Relaxed surfaces of MnV2O7 (R-3)

Miller indices refer to the conventional cell with roughly a = 5.1 Å, c = 20.4 Å. A slab's termination, or an adsorbate's site, needn't be the most stable one. Unless it was free, the lattice is the bulk crystal's, which may come from another functional.

A (01-12) slab (8 Mn, 56 O and 16 V atoms), relaxed in r2SCAN+U:
80
Lattice="10.1369 0 0 0 14.8353 0 0 0 23.1792" pbc="T T F"
O 3.029 5.526 7.312
O 8.093 5.531 7.305
O 3.031 12.951 7.311
O 8.105 12.974 7.319
O 0.868 4.857 8.805
O 5.933 4.859 8.803
V 2.509 5.527 8.798
V 7.575 5.528 8.792
O 0.877 12.277 8.805
O 5.946 12.278 8.797
V 2.518 12.947 8.798
V 7.585 12.953 8.804
O 1.412 2.387 9.333
O 6.484 2.391 9.337
O 1.422 9.801 9.32
O 6.496 9.804 9.32
O 2.486 7.229 9.428
O 7.553 7.228 9.426
O 2.491 14.65 9.429
O 7.551 14.648 9.452
Mn 0.021 3.595 9.734
Mn 5.09 3.596 9.734
Mn 0.031 11.009 9.724
Mn 5.103 11.011 9.721
O 3.554 4.577 9.797
O 8.623 4.578 9.789
O 3.566 11.992 9.791
O 8.631 11.988 9.79
V 2.496 1.384 10.148
O 4.043 2.043 10.084
O 9.11 2.043 10.092
V 2.506 8.802 10.139
V 7.573 8.8 10.141
O 4.054 9.455 10.059
O 9.122 9.452 10.073
V 7.563 1.387 10.16
O 0.553 3.948 11.392
O 5.621 3.947 11.392
O 0.564 11.358 11.383
O 5.635 11.354 11.382
O 1.964 1.243 11.796
O 7.029 1.252 11.808
O 1.98 8.677 11.791
O 7.035 8.666 11.79
V 0.022 3.808 13.043
V 5.085 3.811 13.041
V 0.028 11.227 13.031
V 5.104 11.226 13.033
O 3.537 3.156 13.108
O 8.607 3.162 13.113
O 3.556 10.573 13.109
O 8.619 10.565 13.097
O 4.038 0.623 13.388
O 9.101 0.628 13.411
O 4.038 8.036 13.398
O 9.108 8.027 13.374
Mn 7.572 9.012 13.448
Mn 2.496 1.595 13.456
Mn 7.564 1.606 13.467
Mn 2.504 9.022 13.454
O 0.034 12.802 13.736
O 5.12 12.8 13.739
O 0.049 5.375 13.765
O 5.1 5.383 13.756
O 1.098 2.797 13.856
O 6.166 2.811 13.861
O 1.112 10.23 13.852
O 6.183 10.22 13.852
O 1.658 0.328 14.385
O 6.719 0.343 14.395
V 0.014 7.083 14.381
V 5.085 7.082 14.392
O 6.729 7.746 14.375
O 1.654 7.757 14.375
V 0.015 14.495 14.389
V 5.082 14.499 14.381
O 4.573 7.077 15.881
O 9.627 7.096 15.864
O 4.556 14.481 15.864
O 9.643 14.471 15.878
